Relaxed structures from a DFT study of these cases:
- Pt in place of one Pd atom in the top plane of the Pd(111) surface
- Pt in place of one Pd atom 2.3 Å below the Pd(111) surface
- Pt in place of one Pd atom 4.5 Å below the Pd(111) surface

They can include metastable forms, forms that only their symmetry keeps from distorting, and reference structures, such as a clean host or a free molecule. Many lattices were held, and may come from another functional. Learned potentials proposed many of the starting structures, and made any amorphous part.

A slab (53 Pd and 1 Pt atoms), relaxed in rev-vdW-DF2 with the first 18 atoms held:
54
Lattice="8.2915 0 0 -4.1457 7.1806 0 0 0 24.8" pbc="T T F"
Pd 0 1.596 5.5
Pd 2.764 1.596 5.5
Pd 5.528 1.596 5.5
Pd -1.382 3.989 5.5
Pd 1.382 3.989 5.5
Pd 4.146 3.989 5.5
Pd -2.764 6.383 5.5
Pd 0 6.383 5.5
Pd 2.764 6.383 5.5
Pd 1.382 0.798 7.757
Pd 4.146 0.798 7.757
Pd 6.91 0.798 7.757
Pd 0 3.191 7.757
Pd 2.764 3.191 7.757
Pd 5.528 3.191 7.757
Pd -1.382 5.585 7.757
Pd 1.382 5.585 7.757
Pd 4.146 5.585 7.757
Pd 8.291 0 10.005
Pd -1.381 2.394 10.001
Pd 1.38 2.394 10.001
Pd 4.145 2.393 9.998
Pd -2.763 4.787 10.001
Pd -0.001 4.787 10.009
Pd 2.762 4.787 10.001
Pd -1.383 7.179 10.001
Pd 1.381 7.179 10.001
Pd 2.762 1.595 12.245
Pd 5.529 1.595 12.245
Pd 4.146 3.991 12.245
Pd 0 1.597 12.257
Pd -1.382 3.989 12.26
Pd 1.382 3.989 12.26
Pd -2.762 6.382 12.257
Pd 0 6.383 12.259
Pd 2.763 6.382 12.257
Pd 1.381 0.798 14.503
Pd 4.147 0.793 14.487
Pd 6.912 0.798 14.502
Pd 0.001 3.192 14.512
Pd 2.759 3.196 14.487
Pd 5.534 3.196 14.487
Pd -1.382 5.587 14.512
Pd 1.384 5.587 14.512
Pd 4.147 5.588 14.502
Pt 4.147 2.397 16.708
Pd 0.001 0.004 16.768
Pd 2.77 0.01 16.773
Pd 5.525 0.01 16.773
Pd 1.391 2.397 16.772
Pd 6.902 2.398 16.772
Pd 0.001 4.791 16.768
Pd 2.769 4.783 16.773
Pd 5.525 4.784 16.772

A slab (53 Pd and 1 Pt atoms), relaxed in rev-vdW-DF2 with the first 18 atoms held:
54
Lattice="8.2915 0 0 -4.1457 7.1806 0 0 0 24.8" pbc="T T F"
Pd 0 1.596 5.5
Pd 2.764 1.596 5.5
Pd 5.528 1.596 5.5
Pd -1.382 3.989 5.5
Pd 1.382 3.989 5.5
Pd 4.146 3.989 5.5
Pd -2.764 6.383 5.5
Pd 0 6.383 5.5
Pd 2.764 6.383 5.5
Pd 1.382 0.798 7.757
Pd 4.146 0.798 7.757
Pd 6.91 0.798 7.757
Pd 0 3.191 7.757
Pd 2.764 3.191 7.757
Pd 5.528 3.191 7.757
Pd -1.382 5.585 7.757
Pd 1.382 5.585 7.757
Pd 4.146 5.585 7.757
Pd 0 0 10.001
Pd 2.764 0 10.001
Pd 5.527 0 10.001
Pd 1.383 2.392 10.005
Pd 4.145 2.393 10.001
Pd 6.907 2.392 10.005
Pd -2.764 4.787 10.001
Pd 0 4.789 10.005
Pd 2.763 4.787 10.001
Pd 0 1.597 12.253
Pd 2.765 1.596 12.258
Pd 5.526 1.596 12.258
Pd -1.382 3.99 12.253
Pd 1.381 3.99 12.253
Pd 4.146 3.993 12.251
Pd -2.766 6.383 12.252
Pd 0 6.385 12.258
Pd 2.766 6.382 12.252
Pd 1.379 0.801 14.504
Pt 4.146 0.801 14.504
Pd 6.913 0.801 14.504
Pd 0 3.194 14.504
Pd 2.762 3.197 14.504
Pd 5.53 3.197 14.504
Pd -1.383 5.584 14.504
Pd 1.384 5.584 14.504
Pd 4.146 5.588 14.503
Pd 0 0.005 16.768
Pd 2.766 0.006 16.763
Pd 5.526 0.006 16.763
Pd -1.378 2.401 16.771
Pd 1.379 2.401 16.772
Pd 4.146 2.396 16.763
Pd -2.764 4.793 16.768
Pd 0 4.788 16.772
Pd 2.765 4.793 16.768

A slab (53 Pd and 1 Pt atoms), relaxed in rev-vdW-DF2 with the first 18 atoms held:
54
Lattice="8.2915 0 0 -4.1457 7.1806 0 0 0 24.8" pbc="T T F"
Pd 0 1.596 5.5
Pd 2.764 1.596 5.5
Pd 5.528 1.596 5.5
Pd -1.382 3.989 5.5
Pd 1.382 3.989 5.5
Pd 4.146 3.989 5.5
Pd -2.764 6.383 5.5
Pd 0 6.383 5.5
Pd 2.764 6.383 5.5
Pd 1.382 0.798 7.757
Pd 4.146 0.798 7.757
Pd 6.91 0.798 7.757
Pd 0 3.191 7.757
Pd 2.764 3.191 7.757
Pd 5.528 3.191 7.757
Pd -1.382 5.585 7.757
Pd 1.382 5.585 7.757
Pd 4.146 5.585 7.757
Pd 2.763 0 10.005
Pd 5.524 0 10.005
Pd 8.289 0.001 10
Pd 1.379 2.394 10
Pd 4.144 2.397 9.999
Pd 6.908 2.394 10.001
Pd -0.002 4.789 10.005
Pd 2.765 4.786 9.999
Pd 5.523 4.786 9.999
Pd -0.003 1.598 12.255
Pd 2.76 1.601 12.254
Pd 5.526 1.601 12.255
Pd -1.386 3.988 12.254
Pd 1.381 3.989 12.254
Pd 4.143 3.991 12.255
Pd -2.77 6.385 12.254
Pt -0.003 6.385 12.258
Pd 2.764 6.385 12.254
Pd 1.377 0.804 14.507
Pd 4.143 0.802 14.5
Pd 6.91 0.803 14.507
Pd -0.002 3.193 14.507
Pd 2.761 3.196 14.504
Pd 5.525 3.196 14.504
Pd -1.385 5.59 14.5
Pd 1.379 5.59 14.5
Pd 4.143 5.589 14.504
Pd -0.002 0.006 16.769
Pd 2.761 0.007 16.767
Pd 5.525 0.007 16.767
Pd -1.385 2.401 16.769
Pd 1.38 2.401 16.769
Pd 4.143 2.396 16.76
Pd -2.762 4.796 16.759
Pd -0.002 4.794 16.767
Pd 2.757 4.797 16.759
